Relaxed structures: I4/mmm Sr3Ti2O7(001) on P-62m CaP(10-10)

6 cells of Sr3Ti2O7(001) on 2 of CaP(10-10), with [010] along [1-210]; the film is strained by −2.1% and −2.4% in the plane and +1.7% along its normal. The learned potential PET-MAD placed the film on the substrate, for up to three pairs of terminations. DFT then relaxed up to 6 Å on each side of the interface, with the rest of the substrate held and the rest of the film rigid, and the same atoms of each slab alone.

The interface (48 Ca, 84 O, 48 P, 36 Sr and 24 Ti atoms), relaxed in r2SCAN+rVV10:
240
Lattice="0 7.626 0 -11.4084 0 0 0 0 60.48" pbc="T T F"
Ca -8.556 5.466 7.745
Ca -2.852 5.466 7.745
P -10.304 7.566 7.779
P -6.817 7.575 7.778
P -4.599 7.566 7.779
P -1.113 7.575 7.778
Ca -5.704 2.434 8.021
Ca 0.001 2.434 8.021
Ca -8.556 1.046 9.912
Ca -2.852 1.046 9.912
P -9.682 3.79 9.865
P -7.43 3.786 9.862
P -3.978 3.79 9.865
P -1.726 3.786 9.862
Ca -5.707 6.144 9.981
Ca -0.003 6.144 9.981
Ca -5.704 2.622 11.975
Ca 0 2.622 11.975
P -10.261 0 12.125
P -6.852 0 12.125
P -4.557 0 12.125
P -1.147 0 12.125
Ca -8.556 5.176 12.284
Ca -2.852 5.176 12.284
Ca -8.556 1.363 14.167
Ca -2.852 1.363 14.167
P -10.261 3.813 14.326
P -6.852 3.813 14.326
P -4.557 3.813 14.326
P -1.147 3.813 14.326
Ca -5.704 6.451 14.493
Ca 0 6.451 14.493
P -9.674 0 16.528
P -7.439 0 16.528
P -3.97 0 16.528
P -1.734 0 16.528
Ca -5.704 2.349 16.528
Ca 0 2.349 16.528
Ca -8.556 4.9 16.528
Ca -2.852 4.9 16.528
Ca -5.704 6.451 18.562
Ca 0 6.451 18.562
P -10.261 3.813 18.729
P -6.852 3.813 18.729
P -4.557 3.813 18.729
P -1.147 3.813 18.729
Ca -8.556 1.363 18.889
Ca -2.852 1.363 18.889
Ca -8.556 5.176 20.771
Ca -2.852 5.176 20.771
P -10.261 0 20.931
P -6.852 0 20.931
P -4.557 0 20.931
P -1.147 0 20.931
Ca -5.704 2.638 21.097
Ca 0 2.638 21.097
Ca -8.556 1.087 23.132
Ca -2.852 1.087 23.132
P -9.674 3.813 23.132
P -7.439 3.813 23.132
P -3.97 3.813 23.132
P -1.734 3.813 23.132
Ca -5.704 6.162 23.132
Ca 0 6.162 23.132
Ca -5.704 2.638 25.167
Ca 0 2.638 25.167
P -10.261 0 25.334
P -6.852 0 25.334
P -4.557 0 25.334
P -1.147 0 25.334
Ca -8.556 5.176 25.493
Ca -2.852 5.176 25.493
Ca -8.565 1.366 27.392
Ca -2.846 1.366 27.39
P -10.262 3.816 27.48
P -6.862 3.841 27.46
P -4.551 3.842 27.459
P -1.149 3.816 27.479
Ca -5.707 6.458 27.707
Ca -0.001 6.454 27.752
Ca -0.004 2.273 29.632
Ca -5.707 2.379 29.585
Ca -8.611 4.912 29.67
Ca -2.805 4.91 29.666
P -7.449 0.053 29.789
P -3.966 0.054 29.785
P -9.681 7.603 29.92
P -1.734 7.602 29.914
P -6.829 3.924 31.645
P -4.584 3.924 31.646
Ca -5.703 6.353 31.557
P -10.288 3.706 31.705
P -1.137 3.703 31.705
Ca -0.012 6.197 31.989
Ca -8.337 1.729 32.076
Ca -3.088 1.725 32.075
O -0.022 6.055 34.345
O -7.769 1.841 34.383
O -3.683 1.838 34.385
Sr -5.727 3.929 34.505
O -7.556 6.017 34.549
O -3.905 6.02 34.546
O -0.026 1.903 34.614
Sr -9.542 3.988 34.587
Sr -1.914 3.99 34.583
Sr -9.567 0.117 34.8
Sr -1.889 0.115 34.803
Sr -5.729 0.173 34.778
O -5.728 2.071 36.349
Ti -0.025 2.064 36.448
O -7.633 3.942 36.367
O -3.825 3.942 36.364
O -0.024 3.977 36.39
Ti -7.611 5.852 36.427
Ti -3.846 5.852 36.426
Ti -7.643 2.045 36.478
Ti -3.812 2.045 36.475
O -9.523 2.055 36.547
O -1.933 2.056 36.55
O -9.538 5.856 36.469
O -1.92 5.854 36.466
Ti -0.024 5.864 36.545
O -7.617 0.15 36.595
O -3.84 0.149 36.595
O -0.025 0.129 36.617
O -5.729 5.852 36.58
O -7.586 2.093 38.449
O -3.871 2.094 38.449
Sr -9.519 0.148 38.498
Sr -5.728 0.116 38.495
Sr -1.939 0.149 38.499
O -0.024 2.09 38.512
Sr -9.518 3.947 38.486
Sr -1.94 3.946 38.486
Sr -5.728 3.975 38.474
O -7.657 5.819 38.493
O -3.8 5.819 38.492
O -0.025 5.81 38.46
O -7.631 0.141 40.457
O -3.828 0.141 40.457
O -0.025 0.141 40.457
O -9.531 2.046 40.457
Ti -7.63 2.047 40.481
O -5.729 2.046 40.457
Ti -3.827 2.047 40.481
O -1.926 2.046 40.457
Ti -0.025 2.047 40.481
O -7.631 3.954 40.457
O -3.828 3.954 40.457
O -0.025 3.954 40.457
O -9.531 5.859 40.457
Ti -7.63 5.86 40.481
O -5.729 5.859 40.457
Ti -3.827 5.86 40.481
O -1.926 5.859 40.457
Ti -0.025 5.86 40.481
Sr -9.532 0.141 42.308
Sr -5.729 0.141 42.308
Sr -1.926 0.141 42.308
Sr -9.532 3.954 42.308
Sr -5.729 3.954 42.308
Sr -1.926 3.954 42.308
O -7.63 2.047 42.473
O -3.827 2.047 42.473
O -0.025 2.047 42.473
O -7.63 5.86 42.473
O -3.827 5.86 42.473
O -0.025 5.86 42.473
O -9.531 0.141 44.808
O -5.729 0.141 44.808
O -1.926 0.141 44.808
O -9.531 3.954 44.808
O -5.729 3.954 44.808
O -1.926 3.954 44.808
Sr -7.63 2.047 44.972
Sr -3.828 2.047 44.972
Sr -0.025 2.047 44.972
Sr -7.63 5.86 44.972
Sr -3.828 5.86 44.972
Sr -0.025 5.86 44.972
Ti -9.531 0.141 46.799
O -7.63 0.14 46.825
Ti -5.729 0.141 46.799
O -3.827 0.14 46.825
Ti -1.926 0.141 46.799
O -0.024 0.14 46.825
O -9.533 2.047 46.822
O -5.73 2.047 46.822
O -1.927 2.047 46.822
Ti -9.531 3.954 46.799
O -7.63 3.953 46.825
Ti -5.729 3.954 46.799
O -3.827 3.953 46.825
Ti -1.926 3.954 46.799
O -0.024 3.953 46.825
O -9.533 5.86 46.822
O -5.73 5.86 46.822
O -1.927 5.86 46.822
O -9.531 0.14 48.793
O -5.729 0.14 48.793
O -1.926 0.14 48.793
Sr -7.628 2.047 48.781
Sr -3.825 2.047 48.781
Sr -0.022 2.047 48.781
O -9.531 3.953 48.793
O -5.729 3.953 48.793
O -1.926 3.953 48.793
Sr -7.628 5.86 48.781
Sr -3.825 5.86 48.781
Sr -0.022 5.86 48.781
Ti -9.53 0.141 50.821
O -7.63 0.138 50.785
Ti -5.727 0.141 50.821
O -3.827 0.138 50.785
Ti -1.924 0.141 50.821
O -0.024 0.138 50.785
O -9.532 2.046 50.787
O -5.729 2.046 50.787
O -1.926 2.046 50.787
Ti -9.53 3.954 50.821
O -7.63 3.951 50.785
Ti -5.727 3.954 50.821
O -3.827 3.951 50.785
Ti -1.924 3.954 50.821
O -0.024 3.951 50.785
O -9.532 5.859 50.787
O -5.729 5.859 50.787
O -1.926 5.859 50.787
Sr -7.627 2.049 52.593
Sr -3.824 2.049 52.593
Sr -0.021 2.049 52.593
Sr -7.627 5.861 52.593
Sr -3.824 5.861 52.593
Sr -0.021 5.861 52.593
O -9.532 0.139 52.764
O -5.729 0.139 52.764
O -1.926 0.139 52.764
O -9.532 3.952 52.764
O -5.729 3.952 52.764
O -1.926 3.952 52.764

The strained slab of I4/mmm Sr3Ti2O7(001) alone (84 O, 36 Sr and 24 Ti atoms), relaxed in r2SCAN+rVV10:
144
Lattice="0 7.626 0 -11.4084 0 0 0 0 32" pbc="T T F"
O -7.632 2.052 6.872
O -3.83 2.052 6.872
O -0.027 2.053 6.872
O -7.632 5.865 6.872
O -3.83 5.865 6.872
O -0.027 5.864 6.872
Sr -9.536 0.145 7.044
Sr -5.733 0.145 7.044
Sr -1.929 0.145 7.044
Sr -9.537 3.959 7.044
Sr -5.732 3.958 7.044
Sr -1.928 3.959 7.044
Ti -7.634 2.052 8.817
Ti -3.831 2.052 8.817
Ti -0.028 2.052 8.818
Ti -7.634 5.865 8.817
Ti -3.831 5.865 8.817
Ti -0.028 5.865 8.819
O -7.627 0.146 8.852
O -3.833 0.146 8.851
O -0.029 0.146 8.851
O -9.534 2.048 8.855
O -5.731 2.058 8.855
O -1.929 2.051 8.855
O -7.638 3.959 8.851
O -3.826 3.959 8.851
O -0.025 3.959 8.852
O -9.534 5.87 8.855
O -5.731 5.86 8.855
O -1.929 5.866 8.855
O -7.633 2.052 10.841
O -3.83 2.052 10.841
O -0.027 2.052 10.841
O -7.633 5.865 10.841
O -3.83 5.865 10.841
O -0.027 5.865 10.841
Sr -9.534 0.146 10.853
Sr -5.732 0.146 10.853
Sr -1.93 0.146 10.853
Sr -9.534 3.958 10.853
Sr -5.732 3.959 10.853
Sr -1.93 3.958 10.853
O -7.634 0.146 12.818
O -3.831 0.146 12.818
O -0.028 0.146 12.818
O -9.535 2.052 12.817
Ti -7.633 2.053 12.841
O -5.732 2.052 12.817
Ti -3.83 2.053 12.841
O -1.929 2.052 12.817
Ti -0.028 2.053 12.841
O -7.634 3.959 12.818
O -3.831 3.959 12.818
O -0.028 3.959 12.818
O -9.535 5.865 12.817
Ti -7.633 5.865 12.841
O -5.732 5.865 12.817
Ti -3.83 5.865 12.841
O -1.929 5.865 12.817
Ti -0.028 5.865 12.841
Sr -9.535 0.146 14.668
Sr -5.732 0.146 14.668
Sr -1.929 0.146 14.668
Sr -9.535 3.959 14.668
Sr -5.732 3.959 14.668
Sr -1.929 3.959 14.668
O -7.633 2.053 14.834
O -3.83 2.053 14.834
O -0.028 2.053 14.834
O -7.633 5.866 14.834
O -3.83 5.866 14.834
O -0.028 5.866 14.834
O -9.535 0.146 17.168
O -5.732 0.146 17.168
O -1.929 0.146 17.168
O -9.535 3.959 17.168
O -5.732 3.959 17.168
O -1.929 3.959 17.168
Sr -7.633 2.053 17.332
Sr -3.831 2.053 17.332
Sr -0.028 2.053 17.332
Sr -7.633 5.866 17.332
Sr -3.831 5.866 17.332
Sr -0.028 5.866 17.332
Ti -9.534 0.146 19.159
O -7.633 0.146 19.185
Ti -5.732 0.146 19.159
O -3.83 0.146 19.185
Ti -1.929 0.146 19.159
O -0.028 0.146 19.185
O -9.536 2.053 19.183
O -5.733 2.053 19.183
O -1.931 2.053 19.183
Ti -9.534 3.959 19.159
O -7.633 3.959 19.185
Ti -5.732 3.959 19.159
O -3.83 3.959 19.185
Ti -1.929 3.959 19.159
O -0.028 3.959 19.185
O -9.536 5.866 19.183
O -5.733 5.866 19.183
O -1.931 5.866 19.183
Sr -7.631 2.053 21.142
Sr -3.828 2.053 21.142
Sr -0.025 2.053 21.142
Sr -7.631 5.866 21.142
Sr -3.828 5.866 21.142
Sr -0.025 5.866 21.142
O -9.534 0.145 21.153
O -5.732 0.145 21.153
O -1.929 0.145 21.153
O -9.534 3.958 21.153
O -5.732 3.958 21.153
O -1.929 3.958 21.153
O -7.633 0.144 23.145
O -3.83 0.144 23.145
O -0.028 0.144 23.145
O -9.535 2.051 23.147
O -5.732 2.051 23.147
O -1.929 2.051 23.147
O -7.633 3.957 23.145
O -3.83 3.957 23.145
O -0.028 3.957 23.145
O -9.535 5.864 23.147
O -5.732 5.864 23.147
O -1.929 5.864 23.147
Ti -9.533 0.146 23.181
Ti -5.73 0.146 23.181
Ti -1.927 0.146 23.181
Ti -9.533 3.959 23.181
Ti -5.73 3.959 23.181
Ti -1.927 3.959 23.181
Sr -7.63 2.054 24.954
Sr -3.827 2.054 24.954
Sr -0.024 2.054 24.954
Sr -7.63 5.867 24.954
Sr -3.827 5.867 24.954
Sr -0.024 5.867 24.954
O -9.535 0.144 25.124
O -5.732 0.144 25.124
O -1.929 0.144 25.124
O -9.535 3.957 25.124
O -5.732 3.957 25.124
O -1.929 3.957 25.124
